Relaxed structures from a DFT study of W on Ti's site at the stacking fault on (001) in TiSi2 (Fddd)

They can include metastable forms and reference structures, such as a clean host or a free molecule. Learned potentials proposed many of the starting structures, and made any amorphous part.

A guest at one site (Si72Ti35W), relaxed in r2SCAN:
108
Lattice="7.1151 4.1322 0 -7.1573 4.1322 0 -1.1788 -2.0661 25.6527" pbc="T T T"
Si 1.16 0.674 1.021
Ti -1.198 2.067 1.025
Ti 3.559 2.067 1.024
Si -3.559 3.457 1.022
Si 1.198 3.457 1.022
Si 5.956 3.457 1.021
Si -1.24 4.806 1.022
Si 3.517 4.806 1.021
Ti 1.159 6.199 1.024
Si 0.018 1.39 3.156
Si -2.417 2.739 3.156
Si 2.34 2.739 3.156
Ti -4.78 4.129 3.153
Ti -0.023 4.129 3.153
Ti 4.735 4.13 3.152
Si -2.382 5.522 3.156
Si 2.375 5.522 3.156
Si -0.059 6.871 3.156
Ti 0.001 -0.001 5.287
Si -2.36 1.386 5.285
Si 2.397 1.387 5.286
Si -4.797 2.738 5.285
Si -0.039 2.738 5.286
Si 4.717 2.739 5.285
Ti -2.398 4.131 5.287
Ti 2.359 4.13 5.287
Si -0.002 5.518 5.284
Si -1.232 0.673 7.422
Ti -3.581 2.06 7.405
Ti 1.177 2.061 7.408
Si -5.926 3.454 7.42
Si -1.167 3.456 7.422
Si 3.59 3.452 7.422
Si -3.632 4.802 7.422
Si 1.127 4.804 7.42
Ti -1.221 6.196 7.404
Si 1.157 0.682 9.562
Ti -1.191 2.066 9.576
Ti 3.556 2.061 9.577
Si -3.541 3.436 9.558
Si 1.206 3.44 9.561
Si 5.966 3.438 9.56
Si -1.254 4.82 9.558
Si 3.513 4.817 9.561
Ti 1.162 6.196 9.568
Si 0.016 1.296 11.718
Si -2.411 2.786 11.705
Si 2.345 2.832 11.717
Ti -4.774 4.119 11.69
Ti -0.021 4.136 11.689
Ti 4.739 4.127 11.692
Si 2.372 5.449 11.707
Si -2.384 5.474 11.708
Si -0.052 6.944 11.705
Si -1.222 0.74 13.862
Ti -3.588 2.072 13.884
W 1.176 2.072 13.888
Si -5.947 3.424 13.865
Si -1.193 3.406 13.854
Si 3.575 3.399 13.864
Si 1.142 4.846 13.862
Si -3.612 4.864 13.852
Ti -1.217 6.204 13.883
Ti -0.01 0 15.994
Si -2.343 1.392 16.013
Si 2.439 1.381 16.003
Si -4.811 2.763 16.013
Si -0.087 2.76 16.004
Si 4.696 2.75 16.014
Ti -2.405 4.135 15.988
Ti 2.359 4.137 15.994
Si 0.006 5.511 16.012
Si 0.033 1.39 18.146
Si -2.437 2.746 18.145
Si 2.324 2.749 18.146
Si -2.363 5.525 18.145
Ti -2.378 0.005 18.164
Si -4.725 1.399 18.151
Si -7.191 2.741 18.151
Ti -4.782 4.138 18.161
Ti -0.015 4.135 18.16
Si -1.16 -0.672 20.282
Si -3.597 0.68 20.282
Si 1.16 0.677 20.284
Ti -5.959 2.067 20.28
Ti -1.201 2.066 20.275
Ti 3.556 2.068 20.276
Si -3.561 3.46 20.28
Si 1.198 3.461 20.284
Si -1.239 4.81 20.28
Si -1.217 0.677 22.41
Ti -3.577 2.07 22.413
Ti 1.181 2.069 22.415
Si -5.94 3.459 22.411
Si -1.182 3.458 22.41
Si 3.575 3.459 22.41
Si -3.617 4.809 22.41
Si 1.14 4.808 22.411
Ti -1.219 6.2 22.412
Ti -0.001 0 24.541
Si -2.36 1.392 24.544
Si 2.398 1.392 24.544
Si -4.797 2.741 24.544
Si -0.04 2.741 24.544
Si 4.718 2.742 24.544
Ti -2.401 4.131 24.541
Ti 2.356 4.131 24.541
Si -0.003 5.525 24.544

A guest at one site (Si72Ti35W), relaxed in r2SCAN:
108
Lattice="7.1151 4.1322 0 -7.1573 4.1322 0 -1.1788 -2.0661 25.6527" pbc="T T T"
Si 1.161 0.674 1.02
Ti -1.198 2.067 1.023
Ti 3.559 2.067 1.023
Si -3.559 3.457 1.021
Si 1.198 3.457 1.02
Si 5.955 3.457 1.02
Si -1.24 4.807 1.02
Si 3.519 4.807 1.02
Ti 1.159 6.199 1.023
Si 0.017 1.39 3.155
Si -2.417 2.739 3.155
Si 2.34 2.738 3.155
Ti -4.78 4.129 3.151
Ti -0.023 4.13 3.15
Ti 4.735 4.13 3.152
Si -2.383 5.522 3.155
Si 2.375 5.522 3.155
Si -0.059 6.872 3.155
Ti 0.001 0 5.286
Si -2.36 1.386 5.285
Si 2.398 1.386 5.283
Si -4.797 2.74 5.284
Si -0.041 2.74 5.283
Si 4.717 2.739 5.284
Ti -2.399 4.131 5.286
Ti 2.358 4.131 5.286
Si -0.003 5.518 5.284
Si -1.232 0.671 7.422
Ti -3.581 2.062 7.404
Ti 1.177 2.062 7.402
Si -5.926 3.455 7.421
Si -1.169 3.454 7.422
Si 3.589 3.455 7.42
Si -3.631 4.802 7.421
Si 1.126 4.803 7.421
Ti -1.223 6.194 7.403
Si 1.151 0.686 9.558
Ti -1.196 2.063 9.576
Ti 3.56 2.064 9.569
Si -3.552 3.437 9.561
Si 1.208 3.435 9.558
Si 5.967 3.437 9.558
Si -1.247 4.82 9.559
Si 3.513 4.818 9.562
Ti 1.159 6.197 9.574
Si 0.024 1.327 11.714
Si -2.419 2.802 11.711
Si 2.345 2.802 11.704
Ti -4.782 4.131 11.691
Ti -0.02 4.128 11.685
Ti 4.743 4.126 11.692
Si -2.384 5.459 11.706
Si 2.38 5.46 11.713
Si -0.062 6.934 11.711
Si -1.23 0.766 13.867
Ti -3.581 2.071 13.894
Ti 1.178 2.077 13.89
Si -5.931 3.371 13.869
Si -1.193 3.384 13.856
Si 3.573 3.395 13.858
Si -3.621 4.874 13.856
Si 1.146 4.885 13.854
Ti -1.225 6.198 13.89
W -0.004 0.002 16.002
Si -2.359 1.382 16.015
Si 2.386 1.37 16.008
Si -4.804 2.758 16.016
Si -0.059 2.764 16.006
Si 4.722 2.77 16.009
Ti -2.407 4.138 16
Ti 2.356 4.13 16.001
Si 0.01 5.508 16.005
Si 0.058 1.421 18.139
Si -7.215 2.716 18.139
Ti -2.383 0.001 18.162
Si -4.734 1.394 18.151
Si -2.423 2.745 18.152
Si 2.32 2.738 18.154
Ti -4.77 4.14 18.162
Ti -0.019 4.137 18.157
Si -2.363 5.533 18.154
Si -1.162 -0.666 20.282
Si -3.601 0.68 20.288
Si 1.163 0.671 20.282
Ti -5.958 2.071 20.276
Ti -1.201 2.062 20.276
Ti 3.556 2.067 20.283
Si -3.555 3.458 20.288
Si 1.2 3.466 20.281
Si -1.241 4.805 20.281
Si -1.218 0.678 22.412
Ti -3.576 2.069 22.417
Ti 1.182 2.067 22.41
Si -5.936 3.458 22.412
Si -1.18 3.458 22.408
Si 3.577 3.459 22.411
Si -3.618 4.808 22.411
Si 1.14 4.81 22.408
Ti -1.219 6.202 22.41
Ti 0 -0.001 24.542
Si -2.359 1.392 24.545
Si 2.397 1.393 24.543
Si -4.798 2.742 24.544
Si -0.037 2.741 24.542
Si 4.719 2.741 24.543
Ti -2.4 4.131 24.539
Ti 2.357 4.133 24.54
Si -0.003 5.525 24.543

A guest at one site (Si72Ti35W), relaxed in r2SCAN:
108
Lattice="7.1151 4.1322 0 -7.1573 4.1322 0 -1.1788 -2.0661 25.6527" pbc="T T T"
Si 1.16 0.675 1.019
Ti -1.199 2.067 1.022
Ti 3.559 2.066 1.024
Si -3.559 3.457 1.021
Si 1.198 3.455 1.019
Si 5.955 3.455 1.02
Si -1.24 4.807 1.019
Si 3.518 4.805 1.02
Ti 1.16 6.198 1.021
Ti -4.78 4.129 3.149
Ti 4.734 4.129 3.15
Si 0.016 1.389 3.154
Si -2.418 2.738 3.154
Si 2.34 2.739 3.153
Ti -0.023 4.129 3.15
Si -2.383 5.521 3.153
Si 2.374 5.522 3.154
Si -0.059 6.871 3.154
Ti 0 -0.002 5.286
Si -2.361 1.386 5.282
Si 2.397 1.385 5.282
Si -4.798 2.739 5.282
Si -0.041 2.738 5.282
Si 4.716 2.739 5.281
Ti -2.4 4.131 5.284
Ti 2.358 4.13 5.284
Si -0.003 5.518 5.282
Si -1.232 0.67 7.42
Ti -3.581 2.061 7.403
Ti 1.176 2.061 7.402
Si -5.926 3.455 7.419
Si -1.169 3.455 7.419
Si 3.588 3.455 7.418
Si -3.632 4.801 7.419
Si 1.126 4.801 7.419
Ti -1.224 6.194 7.401
Si 1.153 0.686 9.559
Ti -1.197 2.063 9.568
Ti 3.56 2.064 9.569
Si -3.55 3.436 9.559
Si 1.208 3.435 9.558
Si 5.966 3.435 9.558
Si -1.248 4.819 9.558
Si 3.511 4.819 9.559
Ti 1.162 6.194 9.569
Si 0.019 1.327 11.71
Si -2.415 2.801 11.708
Si 2.34 2.799 11.71
Ti -4.777 4.128 11.689
Ti -0.019 4.131 11.685
Ti 4.738 4.125 11.686
Si -2.381 5.462 11.71
Si 2.379 5.462 11.712
Si -0.057 6.932 11.707
Si -1.22 0.746 13.856
Ti -3.58 2.078 13.889
Ti 1.175 2.065 13.89
Si -5.949 3.4 13.864
Si -1.183 3.391 13.857
Si 3.568 3.4 13.863
Si -3.613 4.871 13.862
Si 1.143 4.871 13.86
Ti -1.223 6.204 13.882
Ti -0.011 0.001 16.004
Si -2.36 1.377 16.007
Si 2.433 1.401 16.015
Si -4.838 2.741 16.015
Si -0.045 2.766 16.008
Si 4.696 2.754 16.005
Ti -2.397 4.138 16.004
Ti 2.353 4.135 16.011
Si 0.015 5.521 16.004
Si 0.03 1.403 18.14
Si -2.429 2.737 18.14
Si -2.382 5.518 18.15
Ti -2.376 0.002 18.167
Si -4.723 1.395 18.156
Si 2.324 2.745 18.156
Si -7.174 2.753 18.15
W -4.776 4.138 18.171
Ti -0.019 4.141 18.166
Si -1.151 -0.669 20.292
Si -3.594 0.683 20.288
Si 1.118 0.672 20.28
Ti -5.962 2.065 20.281
Ti -1.201 2.067 20.271
Ti 3.561 2.07 20.281
Si -3.517 3.467 20.28
Si 1.196 3.456 20.288
Si -1.247 4.808 20.292
Si -1.225 0.678 22.411
Ti -3.58 2.07 22.414
Ti 1.186 2.068 22.414
Si -5.933 3.453 22.411
Si -1.173 3.457 22.411
Si 3.579 3.463 22.419
Si -3.622 4.815 22.412
Si 1.138 4.805 22.419
Ti -1.218 6.201 22.418
Ti 0.001 -0.002 24.537
Si -2.362 1.392 24.544
Si 2.397 1.394 24.548
Si -4.796 2.739 24.547
Si -0.037 2.741 24.543
Si 4.719 2.741 24.545
Ti -2.401 4.132 24.537
Ti 2.357 4.131 24.545
Si -0.002 5.526 24.546

A guest at one site (Si72Ti35W), relaxed in r2SCAN:
108
Lattice="7.1151 4.1322 0 -7.1573 4.1322 0 -1.1788 -2.0661 25.6527" pbc="T T T"
Si 1.159 0.672 1.026
Ti -1.198 2.067 1.026
Ti 3.555 2.067 1.021
Si -3.557 3.459 1.027
Si 1.203 3.45 1.02
Si 5.963 3.454 1.02
Si -1.247 4.808 1.02
Si 3.513 4.813 1.02
Ti 1.163 6.197 1.021
Ti -0.022 4.127 3.145
Ti 4.734 4.129 3.145
Si 0.017 1.39 3.154
Si -2.417 2.738 3.155
Si 2.341 2.736 3.156
Ti -4.781 4.128 3.152
Si -2.385 5.521 3.152
Si 2.373 5.523 3.156
Si -0.058 6.87 3.152
Ti 0.001 -0.003 5.282
Si -2.361 1.384 5.281
Si 2.397 1.385 5.281
Si -4.798 2.738 5.281
Si -0.041 2.74 5.28
Si 4.717 2.74 5.28
Ti -2.4 4.13 5.283
Ti 2.358 4.13 5.285
Si -0.003 5.516 5.279
Si -1.231 0.669 7.418
Ti -3.581 2.06 7.4
Ti 1.177 2.061 7.4
Si -5.927 3.455 7.418
Si -1.17 3.454 7.418
Si 3.588 3.454 7.417
Si -3.632 4.8 7.418
Si 1.125 4.802 7.417
Ti -1.223 6.193 7.4
Si 1.153 0.687 9.557
Ti -1.197 2.063 9.568
Ti 3.561 2.063 9.567
Si -3.549 3.434 9.556
Si 1.208 3.434 9.556
Si 5.965 3.434 9.556
Si -1.247 4.818 9.557
Si 3.511 4.818 9.557
Ti 1.161 6.195 9.567
Si 0.018 1.328 11.71
Si -2.414 2.801 11.708
Si 2.343 2.798 11.707
Ti -4.777 4.127 11.685
Ti -0.019 4.127 11.684
Ti 4.738 4.127 11.684
Si -2.382 5.459 11.71
Si 2.376 5.461 11.711
Si -0.056 6.93 11.708
Si -1.217 0.738 13.859
Ti -3.581 2.072 13.888
Ti 1.176 2.071 13.884
Si -5.945 3.4 13.863
Si -1.185 3.399 13.861
Si 3.569 3.4 13.862
Si -3.619 4.87 13.859
Si 1.14 4.87 13.86
Ti -1.223 6.203 13.887
Ti -0.004 0.005 16.006
Si -2.352 1.379 16.012
Si 2.405 1.377 16.009
Si -4.809 2.766 16.014
Si -0.053 2.766 16.01
Si 4.706 2.765 16.012
Ti -2.404 4.136 15.998
Ti 2.354 4.135 16.005
Si 0.004 5.51 16.013
Si -2.434 2.744 18.143
Si -2.364 5.53 18.143
Ti -2.376 0.006 18.166
Si -4.725 1.405 18.152
Si 0.029 1.405 18.151
Si -7.19 2.736 18.151
Si 2.329 2.736 18.151
Ti -4.776 4.143 18.17
Ti -0.02 4.134 18.17
Si -1.15 -0.667 20.279
Si -3.606 0.676 20.278
Si 1.132 0.65 20.291
Ti -5.958 2.068 20.295
Ti -1.205 2.065 20.285
Ti 3.561 2.072 20.285
Si -3.563 3.458 20.281
Si 1.227 3.49 20.291
Si -1.235 4.815 20.281
Si -1.205 0.684 22.413
Ti -3.574 2.068 22.417
W 1.182 2.07 22.418
Si -5.93 3.457 22.422
Si -1.18 3.469 22.405
Si 3.566 3.454 22.413
Si -3.617 4.801 22.405
Si 1.134 4.813 22.422
Ti -1.219 6.205 22.417
Ti -0.006 -0.004 24.54
Si 2.437 1.401 24.541
Si -0.079 2.733 24.541
Ti -2.401 4.131 24.532
Ti 2.362 4.134 24.54
Si -2.352 1.396 24.553
Si -4.794 2.744 24.55
Si 4.71 2.737 24.553
Si -0.005 5.522 24.551

A guest at one site (Si72Ti35W), relaxed in r2SCAN:
108
Lattice="7.1151 4.1322 0 -7.1573 4.1322 0 -1.1788 -2.0661 25.6527" pbc="T T T"
Si 1.133 0.644 1.016
Ti -1.203 2.063 1.021
Ti 3.564 2.07 1.022
Si -3.563 3.455 1.026
Si 1.225 3.487 1.016
Si 5.964 3.462 1.028
Si -1.235 4.808 1.026
Si 3.509 4.801 1.028
Ti 1.16 6.199 1.013
Ti -4.779 4.133 3.147
Ti -0.024 4.125 3.147
Si 0.013 1.396 3.154
Si -2.421 2.739 3.16
Si 2.344 2.732 3.153
Ti 4.735 4.129 3.152
Si -2.38 5.522 3.16
Si 2.377 5.529 3.153
Si -0.061 6.864 3.152
Ti 0.001 0 5.279
Si -2.36 1.385 5.282
Si 2.4 1.384 5.283
Si -4.797 2.741 5.279
Si -0.042 2.741 5.283
Si 4.716 2.74 5.281
Ti -2.398 4.131 5.286
Ti 2.359 4.129 5.279
Si -0.002 5.516 5.279
Si -1.23 0.669 7.417
Ti -3.58 2.062 7.399
Ti 1.177 2.061 7.4
Si -5.927 3.455 7.416
Si -1.168 3.455 7.418
Si 3.588 3.456 7.417
Si -3.632 4.802 7.418
Si 1.128 4.801 7.416
Ti -1.222 6.193 7.398
Si 1.154 0.687 9.556
Ti -1.196 2.063 9.567
Ti 3.561 2.064 9.567
Si -3.549 3.435 9.556
Si 1.208 3.435 9.555
Si 5.966 3.434 9.556
Si -1.247 4.82 9.556
Si 3.511 4.82 9.556
Ti 1.161 6.195 9.567
Si 0.018 1.329 11.709
Si -2.414 2.8 11.707
Si 2.343 2.799 11.708
Ti -4.776 4.128 11.684
Ti -0.019 4.128 11.682
Ti 4.738 4.127 11.684
Si -2.382 5.46 11.71
Si 2.376 5.461 11.71
Si -0.056 6.932 11.707
Si -1.219 0.738 13.859
Ti -3.581 2.071 13.885
Ti 1.177 2.07 13.886
Si -5.943 3.399 13.862
Si -1.187 3.399 13.86
Si 3.57 3.398 13.862
Si -3.617 4.87 13.859
Si 1.14 4.87 13.858
Ti -1.224 6.204 13.886
Ti -0.004 0.003 16
Si -2.353 1.378 16.013
Si 2.405 1.378 16.013
Si -4.808 2.765 16.014
Si -0.051 2.763 16.012
Si 4.706 2.765 16.013
Ti -2.403 4.135 16.002
Ti 2.353 4.136 16.002
Si 0.004 5.512 16.011
Si 0.031 1.399 18.148
Si -7.188 2.742 18.148
Si 2.326 2.742 18.15
Si -2.369 5.529 18.15
Ti -2.376 0.005 18.174
Si -4.728 1.397 18.152
Si -2.43 2.743 18.152
Ti -4.779 4.138 18.174
Ti -0.02 4.137 18.166
Si -1.156 -0.681 20.287
Si -3.606 0.683 20.288
Si 1.156 0.688 20.287
Ti -5.963 2.069 20.286
Ti -1.197 2.067 20.286
Ti 3.556 2.067 20.281
Si -3.551 3.458 20.288
Si 1.201 3.462 20.281
Si -1.243 4.809 20.28
Si -1.257 0.668 22.418
Ti -3.576 2.069 22.429
Ti 1.186 2.072 22.42
Si -5.899 3.468 22.418
Si -1.186 3.457 22.409
Si 3.584 3.464 22.406
Si -3.626 4.805 22.406
Si 1.144 4.811 22.408
Ti -1.224 6.199 22.42
W -0.001 -0.001 24.543
Si 2.386 1.385 24.546
Si -0.047 2.746 24.538
Si 4.728 2.748 24.546
Ti -2.403 4.134 24.542
Ti 2.357 4.128 24.543
Si 0.004 5.52 24.538
Si -2.36 1.399 24.555
Si -4.798 2.734 24.554
